Relaxed point defects in MgHgZn2S4 (I-42m)

Each is one defect in a periodic cell, named by the atoms that it adds and removes. Nearby atoms may have rearranged, and its site needn't be the most stable one. Unless it was free, the lattice is the bulk crystal's, which may come from another functional.

One interstitial Ni atom (Hg6Mg6NiS24Zn12, charge +2, atomic moments summing to 1.8 μB), relaxed in r2SCAN:
49
Lattice="2.7721 -8.3163 -5.6687 2.7721 8.3163 -5.6687 8.3163 -2.7721 5.6687" pbc="T T T"
Zn 5.712 -2.815 -8.481
S 4.072 -4.086 -7.296
S 7.018 -1.426 -7.205
S 4.163 1.447 -7.194
Mg 8.337 -2.759 -5.684
Hg 5.577 -0.008 -5.652
Mg 8.305 2.742 -5.693
Mg 2.823 2.76 -5.673
Mg 2.79 -2.783 -5.619
Hg 5.717 -5.791 -5.513
S 6.969 -4.087 -4.175
S 9.672 -1.428 -4.169
S 4.155 4.1 -4.164
S 4.071 -7.021 -4.131
S 12.541 -4.121 -4.088
S 4.133 -1.446 -4.144
S 7.005 1.429 -4.127
Ni 11.089 -5.561 -3.054
Zn 5.563 -8.345 -2.856
Zn 5.519 -2.798 -2.85
Zn 8.349 -0.004 -2.882
Zn 5.571 2.769 -2.877
Zn 2.786 -5.529 -2.839
Zn 8.169 -5.523 -2.814
Zn 11.088 -2.615 -2.806
Zn 2.779 -0.067 -2.849
S 9.807 -4.26 -1.624
S 4.231 -4.227 -1.558
S 6.908 -1.355 -1.598
S 4.218 1.328 -1.595
S 9.815 1.282 -1.572
S 6.862 4.231 -1.576
S 9.739 -9.81 -1.538
S 6.862 -6.91 -1.548
S 1.349 -1.359 -1.544
Hg 8.343 2.759 -0.252
Mg 5.542 -0.037 -0.081
Hg 8.352 -8.294 -0.023
Hg 2.835 -2.766 -0.02
Mg 0.027 -0.02 -0.043
Hg 8.113 -2.631 0.147
S 9.772 -6.896 1.528
S 6.885 -4.278 1.53
S 9.809 -1.38 1.505
S 4.256 -1.322 1.515
S 6.882 1.306 1.556
Zn 8.366 -5.561 2.821
Zn 5.556 -2.796 2.787
Zn 8.359 -0.185 2.857

One interstitial Ni atom (Hg6Mg6NiS24Zn12, charge +4, atomic moments summing to 3.2 μB), relaxed in r2SCAN:
49
Lattice="2.7721 -8.3163 -5.6687 2.7721 8.3163 -5.6687 8.3163 -2.7721 5.6687" pbc="T T T"
Zn 5.747 -2.813 -8.469
Zn 8.318 -0.027 -8.499
Zn 5.54 2.777 -8.458
S 4.069 -4.067 -7.285
S 6.997 -1.41 -7.185
S 4.151 1.42 -7.171
Mg 2.777 8.286 -5.678
Mg 8.298 -2.757 -5.632
Hg 5.575 0.004 -5.588
Mg 2.827 2.75 -5.627
Mg 8.298 2.751 -5.619
Hg 5.71 -5.834 -5.456
Mg 2.789 -2.776 -5.544
S 9.666 -1.423 -4.156
S 4.18 4.116 -4.159
S 4.032 -7.036 -4.082
S 6.921 -4.088 -4.139
S 4.119 -1.428 -4.096
S 6.999 1.421 -4.082
S 12.46 -4.204 -4.046
Ni 11.078 -5.564 -2.935
Zn 5.562 2.77 -2.85
Zn 8.132 -5.518 -2.814
Zn 5.502 -2.772 -2.812
Zn 11.074 -2.599 -2.797
Zn 2.771 -0.046 -2.813
Zn 8.356 -0.01 -2.849
S 9.797 -4.276 -1.612
S 6.918 -1.357 -1.572
S 4.199 1.356 -1.569
S 6.824 4.269 -1.566
S 9.728 -9.794 -1.513
S 6.845 -6.902 -1.526
S 4.217 -4.226 -1.524
S 1.352 -1.364 -1.511
S 9.831 1.259 -1.548
Hg 8.33 2.769 -0.357
Mg 5.555 -0.006 -0.097
Hg 8.339 -8.282 0.008
Hg 2.86 -2.732 0.023
Hg 8.066 -2.594 0.215
S 9.803 -1.378 1.538
S 4.277 -1.274 1.533
S 9.758 -6.915 1.56
S 6.887 -4.271 1.596
S 6.942 1.377 1.611
Zn 5.538 -2.776 2.818
Zn 8.372 -5.574 2.863
Zn 8.363 -0.197 2.873

One interstitial Ni atom (Hg6Mg6NiS24Zn12), loosely relaxed in r2SCAN:
49
Lattice="2.7721 -8.3163 -5.6687 2.7721 8.3163 -5.6687 8.3163 -2.7721 5.6687" pbc="T T T"
Zn 5.661 -2.82 -8.459
Zn 8.322 -0.005 -8.488
Zn 5.535 2.768 -8.496
S 4.122 -4.103 -7.197
S 7.03 -1.441 -7.161
S 4.082 1.493 -7.168
Mg 2.796 -2.774 -5.66
Mg 8.348 -2.808 -5.66
Hg 5.516 0.002 -5.708
Mg 8.308 2.774 -5.663
Hg 5.556 -5.62 -5.607
Mg 2.767 8.221 -5.644
S 6.988 1.409 -4.156
S 4.122 4.107 -4.18
S 4.07 -7.029 -4.114
S 7.008 -4.13 -4.125
S 4.133 -1.452 -4.13
S 9.682 -1.482 -4.145
S 12.608 -4.092 -3.951
Ni 11.404 -5.898 -3.618
Zn 8.337 -0.033 -2.888
Zn 5.517 2.728 -2.924
Zn 8.307 -5.56 -2.795
Zn 5.571 -2.784 -2.844
Zn 11.098 -2.747 -2.779
Zn 2.811 -0.036 -2.82
S 6.789 4.299 -1.723
S 4.23 -4.22 -1.557
S 6.905 -1.341 -1.557
S 9.758 1.321 -1.636
S 9.773 -9.821 -1.493
S 6.862 -6.889 -1.508
S 9.762 -4.22 -1.516
S 1.347 -1.357 -1.545
S 4.235 1.338 -1.543
Hg 8.18 2.9 -0.276
Hg 8.329 -8.328 -0.004
Hg 2.83 -2.763 -0.009
Hg 8.333 -2.776 0.015
Mg 5.614 0.026 -0.031
Mg 11.013 0.064 0.002
S 9.779 -6.887 1.519
S 6.879 -4.21 1.531
S 4.233 -1.272 1.498
S 9.805 -1.367 1.557
S 6.848 1.222 1.698
Zn 8.339 -5.556 2.806
Zn 5.574 -2.709 2.764
Zn 8.379 -0.11 2.89

One interstitial Ni atom (Hg6Mg6NiS24Zn12, charge -2), loosely relaxed in r2SCAN:
49
Lattice="2.7721 -8.3163 -5.6687 2.7721 8.3163 -5.6687 8.3163 -2.7721 5.6687" pbc="T T T"
Zn 5.748 -2.771 -8.453
Zn 5.574 2.668 -8.455
Zn 8.354 -0.081 -8.394
S 3.814 -3.852 -7.739
S 4.03 1.503 -7.095
S 7.057 -1.497 -7.01
Hg 5.465 -0.041 -5.712
Mg 8.328 2.739 -5.652
Mg 3.03 -2.968 -5.587
Mg 8.435 -2.934 -5.601
Hg 11.125 -0.044 -5.559
Mg 2.818 8.196 -5.605
Hg 4.949 -4.904 -5.239
S 4.06 4.127 -4.276
S 6.966 1.399 -4.169
S 9.704 -1.52 -4.07
S 12.625 -4.096 -3.95
S 4.176 -1.454 -4.025
S 4.039 -7.234 -3.931
Ni 11.257 -5.789 -3.897
S 7.284 -4.12 -3.881
Zn 5.402 2.677 -2.981
Zn 8.344 -0.01 -2.873
Zn 5.695 -2.813 -2.82
Zn 2.876 0.039 -2.765
Zn 8.505 -5.603 -2.651
Zn 11.122 -2.825 -2.702
S 6.584 4.496 -2.061
S 1.367 -1.351 -1.561
S 9.663 1.418 -1.618
S 4.271 -4.24 -1.538
S 6.884 -1.249 -1.497
S 4.088 1.537 -1.481
S 9.736 -9.91 -1.435
S 6.926 -6.942 -1.439
S 9.885 -4.252 -1.298
Hg 7.814 3.222 -0.373
Hg 8.339 -2.747 -0.061
Mg 5.505 0.199 -0.096
Hg 2.861 -2.762 -0.013
Mg 10.883 0.11 -0.021
S 4.254 -1.216 1.446
S 6.91 -4.211 1.494
S 9.812 -6.92 1.598
S 9.795 -1.396 1.552
S 6.827 1.117 1.711
Zn 5.604 -2.689 2.67
Zn 8.334 -5.573 2.821
Zn 8.314 -0.25 2.895

One interstitial Ni atom (Hg6Mg6NiS24Zn12, charge -1, atomic moments summing to 0.7 μB), relaxed in r2SCAN:
49
Lattice="2.7721 -8.3163 -5.6687 2.7721 8.3163 -5.6687 8.3163 -2.7721 5.6687" pbc="T T T"
Zn 5.678 -2.812 -8.468
Zn 8.32 -0.021 -8.464
Zn 5.533 2.746 -8.48
S 4.038 -4.028 -7.305
S 7.054 -1.479 -7.132
S 4.061 1.505 -7.137
Hg 5.513 -0.023 -5.734
Hg 11.107 -0.028 -5.656
Hg 5.473 -5.556 -5.635
Mg 8.368 -2.867 -5.644
Mg 2.818 -2.782 -5.65
Mg 2.776 8.204 -5.624
S 6.997 1.402 -4.185
S 4.106 4.105 -4.204
S 7.063 -4.121 -4.052
S 4.147 -1.474 -4.116
S 9.689 -1.513 -4.141
S 4.033 -7.088 -4.043
S 12.626 -4.087 -3.93
Ni 11.366 -5.87 -3.653
Zn 5.522 2.722 -2.951
Zn 8.343 -0.036 -2.907
Zn 5.607 -2.786 -2.821
Zn 11.123 -2.751 -2.764
Zn 2.831 -0.029 -2.822
Zn 8.33 -5.557 -2.744
S 6.743 4.354 -1.812
S 9.773 1.307 -1.678
S 4.231 -4.217 -1.551
S 1.349 -1.353 -1.554
S 4.273 1.324 -1.586
S 9.773 -9.855 -1.473
S 6.862 -6.898 -1.483
S 9.799 -4.217 -1.49
S 6.901 -1.296 -1.548
Hg 8.118 2.921 -0.305
Mg 5.542 -5.535 0.005
Hg 8.337 -2.763 -0.018
Hg 2.835 -2.748 0.006
Mg 5.62 0.081 -0.031
Mg 10.972 0.077 0
S 9.8 -6.894 1.52
S 6.887 -4.207 1.522
S 4.244 -1.245 1.486
S 9.802 -1.368 1.564
S 6.819 1.185 1.763
Zn 5.58 -2.7 2.742
Zn 8.348 -5.56 2.793
Zn 8.364 -0.14 2.894

One interstitial Ni atom (Hg6Mg6NiS24Zn12, charge +1, atomic moments summing to 0.9 μB), loosely relaxed in r2SCAN:
49
Lattice="2.7721 -8.3163 -5.6687 2.7721 8.3163 -5.6687 8.3163 -2.7721 5.6687" pbc="T T T"
Zn 8.337 -0.045 -8.513
Zn 5.632 -2.806 -8.425
S 4.134 -4.163 -7.199
S 7.036 -1.448 -7.168
S 4.165 1.484 -7.167
Mg 2.816 -2.787 -5.674
Hg 5.57 -0.023 -5.662
Mg 2.765 8.232 -5.655
Hg 5.523 -5.651 -5.634
Mg 8.359 -2.794 -5.649
Mg 2.802 2.779 -5.648
S 6.98 -4.13 -4.166
S 9.687 -1.424 -4.157
S 4.084 -7.061 -4.115
S 4.14 -1.465 -4.136
S 7 1.445 -4.137
S 4.117 4.12 -4.136
S 12.535 -4.132 -3.999
Ni 10.73 -5.386 -3.394
Zn 5.566 -2.802 -2.855
Zn 8.338 0.002 -2.895
Zn 5.535 2.761 -2.877
Zn 2.827 -5.549 -2.833
Zn 8.212 -5.522 -2.809
Zn 11.125 -2.616 -2.801
Zn 2.82 -0.054 -2.823
S 9.819 -4.214 -1.588
S 6.913 -1.339 -1.593
S 4.228 1.333 -1.562
S 9.818 1.291 -1.587
S 6.848 4.253 -1.621
S 9.772 -9.841 -1.524
S 6.888 -6.917 -1.545
S 4.257 -4.221 -1.548
S 1.363 -1.36 -1.529
Hg 8.321 2.769 -0.3
Mg 5.535 -0.031 -0.076
Hg 8.388 -8.312 -0.026
Mg 5.562 -5.573 -0.021
Hg 2.82 -2.802 -0.004
Hg 8.202 -2.654 0.087
S 9.813 -6.898 1.524
S 6.92 -4.266 1.52
S 9.822 -1.384 1.533
S 4.253 -1.336 1.509
S 6.894 1.186 1.576
Zn 8.402 -5.562 2.815
Zn 5.578 -2.786 2.775
Zn 8.381 -0.132 2.882

One interstitial Ni atom (Hg6Mg6NiS24Zn12, charge +3, atomic moments summing to 2.5 μB), relaxed in r2SCAN:
49
Lattice="2.7721 -8.3163 -5.6687 2.7721 8.3163 -5.6687 8.3163 -2.7721 5.6687" pbc="T T T"
Zn 5.764 -2.814 -8.494
S 4.074 -4.068 -7.314
S 7.01 -1.414 -7.202
S 4.157 1.429 -7.192
Mg 8.316 -2.757 -5.677
Mg 8.302 2.743 -5.688
Mg 2.836 2.756 -5.666
Mg 2.797 -2.783 -5.571
Hg 5.58 0.005 -5.631
Hg 5.711 -5.862 -5.47
S 6.947 -4.1 -4.181
S 9.67 -1.435 -4.179
S 4.177 4.115 -4.185
S 4.029 -7.057 -4.114
S 12.479 -4.197 -4.071
S 4.14 -1.436 -4.129
S 7.01 1.431 -4.115
Ni 11.092 -5.567 -2.984
Zn 5.563 -8.351 -2.856
Zn 8.357 -0.01 -2.892
Zn 5.571 2.78 -2.891
Zn 2.775 -5.534 -2.823
Zn 8.136 -5.523 -2.821
Zn 5.509 -2.807 -2.844
Zn 11.088 -2.593 -2.822
Zn 2.776 -0.068 -2.839
S 9.817 -4.282 -1.641
S 4.227 -4.234 -1.554
S 6.923 -1.367 -1.608
S 4.211 1.349 -1.603
S 9.84 1.259 -1.583
S 6.842 4.267 -1.595
S 9.734 -9.795 -1.538
S 6.859 -6.913 -1.549
S 1.354 -1.361 -1.533
Hg 8.341 2.763 -0.39
Mg 5.554 -0.025 -0.125
Hg 8.347 -8.281 -0.015
Hg 2.868 -2.747 -0.03
Hg 8.066 -2.603 0.195
S 9.77 -6.907 1.536
S 6.881 -4.288 1.546
S 9.815 -1.379 1.508
S 4.284 -1.284 1.506
S 6.944 1.371 1.575
Zn 8.383 -5.559 2.825
Zn 5.56 -2.778 2.776
Zn 8.366 -0.206 2.854
Mg 8.326 -2.804 5.604
